Relaxed surfaces of KNaMoO2F4 (P4/nmm)

Miller indices refer to the conventional cell with roughly a = 6.1 Å, c = 8.5 Å. A slab's termination, or an adsorbate's site, needn't be the most stable one. Unless it was free, the lattice is the bulk crystal's, which may come from another functional.

A (111) slab (24 F, 6 K, 6 Mo, 6 Na and 12 O atoms), relaxed in r2SCAN+rVV10:
54
Lattice="8.3379 0 0 4.169 9.2451 0 0 0 26.5701" pbc="T T F"
O 4.169 8.29 6.936
Mo 4.169 8.433 8.607
F 6.074 8.082 8.79
F 10.602 8.082 8.79
F 8.338 4.305 8.867
Na 8.338 8.573 8.885
O 8.338 0.826 9.019
F 4.169 3.85 9.008
O 4.169 1.41 9.477
K 6.306 5.356 9.592
K 10.37 5.356 9.592
F 4.169 6.972 9.921
Na 8.338 2.734 10.35
Mo 4.169 2.744 10.609
F 8.338 7.19 10.605
F 2.245 2.728 10.73
F 6.093 2.728 10.73
O 4.169 4.357 11.435
O 8.338 4.702 11.824
F 6.421 6.441 12.167
F 10.254 6.441 12.167
F 4.169 1.757 12.253
Na 4.169 6.572 12.281
F 8.338 1.72 12.45
Mo 8.338 6.414 12.38
O 4.169 8.638 13.155
K 2.013 3.605 13.285
K 6.325 3.605 13.285
O 8.338 7.818 13.415
F 8.338 5.491 14.12
Mo 8.338 0.797 14.19
Na 4.169 0.639 14.289
F 4.169 5.453 14.317
F 1.917 0.77 14.403
F 6.421 0.77 14.403
O 8.338 2.509 14.746
O 4.169 2.853 15.135
F 2.245 4.482 15.84
F 6.093 4.482 15.84
F 8.338 0.02 15.965
Mo 4.169 4.466 15.961
Na 8.338 4.477 16.22
F 4.169 0.238 16.649
K 2.032 1.854 16.978
K 6.306 1.854 16.978
O 4.169 5.8 17.093
F 4.169 3.361 17.562
O 8.338 6.385 17.551
F 8.338 2.905 17.703
Na 4.169 7.883 17.685
F 6.433 8.374 17.78
F 10.242 8.374 17.78
Mo 8.338 8.022 17.963
O 8.338 8.166 19.635

A (211) slab (40 F, 10 K, 10 Mo, 10 Na and 20 O atoms), relaxed in r2SCAN+rVV10 with the first 31 atoms held:
90
Lattice="10.1416 0 0 -3.2866 11.261 0 0 0 28.0341" pbc="T T F"
Mo 7.662 3.824 12.014
Mo 5.907 9.523 11.973
O 7.328 8.658 12.504
F 6.644 11.217 12.533
O 9.147 2.921 12.57
F 8.511 5.451 12.617
K 2.571 8.467 12.621
F 3.217 5.702 12.719
F 1.797 11.196 12.803
Na -0.981 7.542 13.19
Na 0.981 1.718 13.309
F 5.058 9.326 13.695
F 6.925 3.559 13.779
K 7.571 0.793 13.877
F 1.63 3.81 13.882
O 0.995 6.34 13.929
O 2.813 0.603 13.994
F 0.211 9.304 13.966
Mo 2.479 5.436 14.484
Mo 0.948 10.998 14.526
O 3.901 4.571 15.016
F 3.217 7.13 15.044
F 5.084 1.363 15.128
K -0.857 4.38 15.133
O 2.433 10.095 15.081
F -0.211 1.614 15.231
F -1.63 7.109 15.315
Na 5.733 3.455 15.701
Na 4.408 8.892 15.82
F 1.63 5.239 16.207
F 0.211 10.733 16.291
F 1.736 8.118 7.765
O 2.266 2.411 8.133
K 4.488 8.867 8.28
F 7.557 0.025 8.709
F 0.847 5.903 8.697
F 5.591 6.743 8.912
O -0.803 7.6 9.337
Na 7.528 6.067 9.403
Mo 0.947 7.698 9.408
F 1.234 9.611 9.649
O 4.412 1.612 9.651
Mo 2.803 2.143 9.697
F 2.054 0.368 9.908
K 9.246 1.23 9.959
Na 6.046 0.138 10.212
F 3.165 3.944 10.238
F 6.686 9.779 10.225
F 8.615 4.03 10.305
O 2.232 7.027 10.379
Na 4.432 5.878 10.532
Na -1.237 9.546 10.667
F 1.479 2.373 11.143
O 6.423 4.821 11.262
K 0.848 4.906 11.425
F 0.299 8.109 11.409
F 6.863 2.182 11.461
F 5.038 7.903 11.462
O 4.432 10.435 11.478
K 0.961 7.942 16.121
O 6.5 8.323 16.112
O 7.789 2.38 16.311
F 5.15 11.02 16.508
F 7.314 5.467 16.624
Mo 9.171 1.454 17.039
Mo 7.513 7.371 17.088
K 5.961 0.295 17.485
O 0.63 0.958 17.508
F -0.415 3.252 17.627
O -1.055 7.893 17.579
F 2.927 8.924 17.819
F 5.188 2.707 17.996
Na -1.303 10.459 18.03
F 7.129 8.951 18.423
F 3.558 0.96 18.631
Na 0.792 4.919 18.597
F 6.592 6.598 18.581
F 1.665 7.012 18.641
F 8.27 1.202 18.685
K 7.409 4.003 18.913
O 2.338 3.393 19.306
Mo 3.855 2.659 19.496
F -0.964 5.535 19.622
Mo 2.011 8.667 19.567
O 0.387 9.175 19.719
F 2.826 10.353 19.826
F 4.914 4.175 19.926
K -1.817 7.654 20.399
O 3.927 1.983 21.032
O 2.499 7.944 21.001

A (112) slab (32 F, 8 K, 8 Mo, 8 Na and 16 O atoms), relaxed in r2SCAN+rVV10 with the first 28 atoms held:
72
Lattice="8.3379 0 0 0 11.7308 0 0 0 27.3122" pbc="T T F"
F 1.93 2.714 12.092
F 6.408 2.714 12.092
Mo 0 2.762 12.141
Na 4.169 8.539 12.051
Mo 0 8.725 12.239
K 2.084 11.609 12.19
K 6.253 11.609 12.19
Na 4.169 2.949 12.329
F 1.93 8.773 12.288
F 6.408 8.773 12.288
F 0 1.342 13.449
O 0 3.991 13.383
O 0 10.008 13.536
F 0 7.402 13.645
F 4.169 1.122 13.667
O 4.169 10.247 13.777
O 4.169 4.533 13.93
F 4.169 7.181 13.863
Na 0 5.575 14.983
F 2.239 11.482 15.025
F 6.099 11.482 15.025
K 2.084 8.646 15.122
K 6.253 8.646 15.122
Mo 4.169 11.53 15.073
F 2.239 5.81 15.22
Mo 4.169 5.761 15.171
F 6.099 5.81 15.22
Na 0 11.716 15.262
O 4.169 6.28 7.622
F 4.169 1.108 7.901
F 0 1.89 8.053
O 4.169 10.029 8.542
Na 0 11.707 9.052
K 2.031 2.601 9.162
K 6.306 2.601 9.162
Mo 4.169 5.824 9.235
F 2.266 5.425 9.274
F 6.072 5.425 9.274
Mo 4.169 11.568 9.306
F 2.226 11.662 9.276
F 6.112 11.662 9.276
Na 0 5.892 9.52
F 4.169 4.021 10.019
O 4.169 7.201 10.213
O 4.169 1.082 10.648
F 0 4.03 10.684
O 0 1.406 10.943
F 0 10.12 10.907
F 4.169 10.402 10.931
O 0 7.495 10.984
O 4.169 1.029 16.328
O 4.169 7.118 16.369
F 0 9.853 16.381
F 4.169 10.135 16.406
F 4.169 4.494 16.628
O 0 7.442 16.664
O 0 1.323 17.099
F 0 4.503 17.294
Na 4.169 2.632 17.792
F 1.903 3.099 18.038
F 6.435 3.099 18.038
F 1.943 8.593 18.036
F 6.395 8.593 18.036
Mo 0 8.687 18.006
Mo 0 2.699 18.077
K 2.138 5.923 18.15
K 6.2 5.923 18.15
Na 4.169 8.548 18.26
O 0 10.226 18.771
F 4.169 6.634 19.259
F 0 7.416 19.411
O 0 2.244 19.69

A (211) slab (40 F, 10 K, 10 Mo, 10 Na and 20 O atoms), relaxed in r2SCAN+rVV10 with the first 34 atoms held:
90
Lattice="10.1416 0 0 -3.2866 11.261 0 0 0 27.9987" pbc="T T F"
O 7.328 8.658 11.999
F 6.644 11.217 12.027
O 9.147 2.921 12.064
F 8.511 5.451 12.111
K 2.571 8.467 12.116
F 3.217 5.702 12.214
F 1.797 11.196 12.297
Na -0.981 7.542 12.684
Na 0.981 1.718 12.803
F 5.058 9.326 13.19
F 6.925 3.559 13.273
K 7.571 0.793 13.371
F 1.63 3.81 13.376
O 0.995 6.34 13.423
O 2.813 0.603 13.489
F 0.211 9.304 13.46
Mo 2.479 5.436 13.978
Mo 0.948 10.998 14.02
O 3.901 4.571 14.51
F 3.217 7.13 14.539
F 5.084 1.363 14.623
K -0.857 4.38 14.627
O 2.433 10.095 14.576
F -0.211 1.614 14.725
F -1.63 7.109 14.809
Na 5.733 3.455 15.196
Na 4.408 8.892 15.315
F 1.63 5.239 15.701
F 0.211 10.733 15.785
O 7.709 2.253 15.935
K 0.857 7.967 15.883
F 5.058 10.984 15.888
F 6.925 5.217 15.972
O 6.241 7.776 16
O 2.641 2.725 7.306
Na -2.661 9.867 7.682
F 6.37 8.068 7.766
O 1.453 7.323 7.892
O -0.49 9.272 8.052
K 4.046 8.839 8.186
F 7.256 0.002 8.292
F 1.268 0.715 8.291
Mo 2.562 2.064 8.85
Mo 0.367 8.097 8.924
F -1.035 6.814 8.987
O 3.923 1.086 9.105
Na 6.777 6.678 9.35
K 8.99 1.238 9.479
F 3.042 3.665 9.743
F 1.668 9.32 9.664
F 8.607 3.807 9.802
F 6.712 10.024 9.765
Na 5.88 0.218 9.964
F 1.206 2.16 10.292
F 5.24 7.943 10.598
O 6.548 4.849 10.685
F 0.411 7.556 10.812
F 6.773 2.138 11.045
K 0.833 4.776 10.964
O 4.335 10.307 11.02
Mo 5.918 9.551 11.446
Mo 7.651 3.78 11.508
Mo 9.204 1.393 16.491
Mo 7.651 6.883 16.553
K 5.881 0.398 17.035
F -0.059 3.035 16.954
O -0.908 6.128 16.979
F 3.017 8.878 17.186
O 0.167 0.324 17.313
F -1.812 8.492 17.401
F 5.508 3.013 17.707
Na 0.834 4.955 18.034
F 8.248 1.366 18.196
F 6.857 6.41 18.233
F 3.672 1.509 18.255
F 1.759 7.115 18.334
K 7.866 3.935 18.52
Na 6.792 9.757 18.648
O 2.791 4.088 18.894
F 4.462 9.62 19.012
Mo 4.152 3.109 19.149
Mo 3.061 8.337 19.074
F 5.446 4.458 19.708
F -0.541 5.172 19.707
K -0.619 7.596 19.813
O 3.918 7.163 19.947
O 1.975 9.112 20.107
F 7.199 8.366 20.233
Na 6.089 6.567 20.317
O 4.073 2.449 20.693

A (001) slab (16 F, 4 K, 4 Mo, 4 Na and 8 O atoms), relaxed in r2SCAN+rVV10 with the first 14 atoms held:
36
Lattice="5.8958 0 0 0 5.8958 0 0 0 31.294" pbc="T T F"
F 3.057 3.057 13.446
F 5.786 3.057 13.446
F 3.057 5.786 13.446
F 5.786 5.786 13.446
Mo 4.422 4.422 13.515
Na 1.474 1.474 13.78
O 4.422 4.422 15.262
O 1.474 1.474 16.032
Na 4.422 4.422 17.514
F 0.109 0.109 17.848
F 2.838 0.109 17.848
Mo 1.474 1.474 17.779
F 0.109 2.838 17.848
F 2.838 2.838 17.848
O 1.474 1.474 7.757
Na 4.422 4.422 9.318
Mo 1.474 1.474 9.481
F 0.102 0.102 9.552
F 2.845 0.102 9.552
F 0.102 2.845 9.552
F 2.845 2.845 9.552
O 1.474 1.474 11.326
K 4.422 1.474 11.515
K 1.474 4.422 11.515
O 4.422 4.422 11.688
O 1.474 1.474 19.606
K 4.422 1.474 19.779
K 1.474 4.422 19.779
O 4.422 4.422 19.968
F 3.05 3.05 21.742
F 5.793 3.05 21.742
F 3.05 5.793 21.742
F 5.793 5.793 21.742
Mo 4.422 4.422 21.813
Na 1.474 1.474 21.976
O 4.422 4.422 23.537

A (111) slab (40 F, 10 K, 10 Mo, 10 Na and 20 O atoms), relaxed in r2SCAN+rVV10 with the first 34 atoms held:
90
Lattice="8.3379 0 0 4.169 9.2451 0 0 0 34.0122" pbc="T T F"
O 4.169 8.571 13.459
F 8.338 5.393 14.015
Na 4.169 0.649 14.127
Mo 8.338 0.885 14.246
F 1.93 0.947 14.277
F 6.408 0.947 14.277
F 4.169 5.254 14.291
O 8.338 2.514 15.069
O 4.169 2.817 15.222
F 8.338 0.077 16
F 2.239 4.384 16.014
Mo 4.169 4.445 16.045
F 6.099 4.384 16.014
Na 8.338 4.681 16.164
F 8.338 9.182 16.276
O 4.169 6.004 16.833
K 2.084 1.725 17.006
K 6.253 1.725 17.006
O 8.338 6.691 17.18
F 4.169 3.514 17.736
Na 4.169 8.014 17.848
F 8.338 3.374 18.012
F 6.408 8.312 17.998
Mo 8.338 8.251 17.967
F 10.268 8.312 17.998
O 4.169 0.634 18.79
O 8.338 0.937 18.943
F 1.93 2.504 19.735
F 6.408 2.504 19.735
F 8.338 7.442 19.721
Mo 8.338 2.565 19.766
Na 4.169 2.801 19.885
F 4.169 7.302 19.997
O 8.338 4.125 20.554
O 4.169 8.32 6.932
Mo 4.169 8.459 8.605
F 8.338 4.321 8.798
F 6.074 8.107 8.776
F 10.602 8.107 8.776
Na 8.338 8.613 8.85
O 8.338 0.849 9.028
F 4.169 3.882 8.966
O 4.169 1.452 9.439
K 6.3 5.373 9.531
K 10.376 5.373 9.531
F 4.169 7.02 9.935
Na 8.338 2.776 10.311
F 8.338 7.187 10.539
Mo 4.169 2.785 10.576
F 2.246 2.751 10.723
F 6.092 2.751 10.723
O 4.169 4.401 11.384
O 8.338 4.671 11.731
F 6.42 6.417 12.093
F 10.256 6.417 12.093
F 4.169 1.803 12.222
Mo 8.338 6.378 12.297
Na 4.169 6.58 12.364
F 8.338 1.789 12.545
K 2.04 3.624 13.34
K 6.298 3.624 13.34
O 8.338 7.754 13.362
O 4.169 4.941 20.651
K 6.209 9.072 20.672
K 10.467 9.072 20.672
F 8.338 1.661 21.467
Na 8.338 6.116 21.648
Mo 4.169 6.317 21.716
F 4.169 1.648 21.791
F 6.087 6.279 21.919
F 10.589 6.279 21.919
O 4.169 8.025 22.281
O 8.338 8.295 22.629
F 2.246 0.7 23.289
F 6.092 0.7 23.289
Mo 4.169 0.666 23.436
F 4.169 5.509 23.473
Na 8.338 0.675 23.701
F 8.338 5.676 24.077
K 6.207 7.323 24.481
K 10.469 7.323 24.481
O 4.169 1.998 24.573
O 8.338 2.601 24.984
F 8.338 8.814 25.046
Na 4.169 4.083 25.162
F 6.433 4.589 25.236
F 10.243 4.589 25.236
F 4.169 8.375 25.214
Mo 8.338 4.237 25.408
O 8.338 4.376 27.081

A (211) slab (40 F, 10 K, 10 Mo, 10 Na and 20 O atoms), relaxed in r2SCAN+rVV10 with the first 31 atoms held:
90
Lattice="10.1512 0 0 -3.2788 11.2773 0 0 0 28.0543" pbc="T T F"
Mo 7.671 3.832 12.018
Mo 5.917 9.54 11.975
O 7.337 8.674 12.507
F 6.655 11.233 12.535
O 9.155 2.927 12.574
F 8.519 5.457 12.62
K 2.577 8.482 12.625
F 3.219 5.712 12.727
F 1.804 11.214 12.811
Na -0.982 7.558 13.194
Na 0.982 1.721 13.315
F 5.068 9.343 13.697
F 6.932 3.567 13.781
K 7.574 0.797 13.883
F 1.632 3.822 13.889
O 0.997 6.352 13.935
O 2.814 0.605 14.001
F 0.217 9.324 13.973
Mo 2.481 5.448 14.491
Mo 0.956 11.017 14.534
O 3.901 4.582 15.023
F 5.083 1.365 15.135
K -0.859 4.39 15.141
F 3.219 7.141 15.051
O 2.44 10.112 15.09
F -0.217 1.62 15.243
F -1.632 7.122 15.327
Na 5.733 3.466 15.709
Na 4.418 8.907 15.831
F 1.632 5.251 16.213
F 0.217 10.752 16.297
F 1.739 8.124 7.773
O 2.27 2.415 8.143
K 4.494 8.881 8.293
F 7.561 0.025 8.715
F 0.845 5.914 8.71
F 5.598 6.754 8.921
O -0.801 7.615 9.347
Na 7.536 6.081 9.413
Mo 0.949 7.71 9.417
O 4.412 1.613 9.665
Mo 2.804 2.148 9.708
F 1.244 9.623 9.654
F 2.052 0.373 9.919
K 9.25 1.233 9.964
Na 6.048 0.14 10.217
F 3.167 3.949 10.248
F 6.697 9.796 10.228
F 8.624 4.039 10.309
O 2.232 7.037 10.39
Na 4.437 5.888 10.54
Na -1.235 9.565 10.672
F 1.478 2.38 11.152
O 6.429 4.827 11.267
K 0.849 4.913 11.431
F 0.302 8.13 11.418
F 6.873 2.188 11.463
F 5.047 7.92 11.463
O 4.441 10.452 11.482
K 0.963 7.958 16.126
O 6.509 8.336 16.127
O 7.788 2.386 16.316
F 5.153 11.044 16.516
F 7.324 5.48 16.636
Mo 9.17 1.461 17.048
Mo 7.524 7.384 17.101
K 5.96 0.3 17.492
O 0.614 0.951 17.522
F -0.417 3.257 17.628
O -1.052 7.905 17.589
F 2.932 8.94 17.824
F 5.189 2.714 18
Na -1.304 10.476 18.032
F 7.143 8.963 18.436
F 3.554 0.97 18.629
Na 0.795 4.93 18.594
F 6.606 6.61 18.596
F 1.668 7.028 18.647
F 8.265 1.217 18.694
K 7.414 4.013 18.921
O 2.341 3.407 19.305
Mo 3.854 2.666 19.5
F -0.961 5.54 19.621
Mo 2.014 8.684 19.571
O 0.39 9.194 19.72
F 2.829 10.371 19.83
F 4.92 4.176 19.937
K -1.803 7.661 20.408
O 3.918 1.985 21.034
O 2.499 7.964 21.007
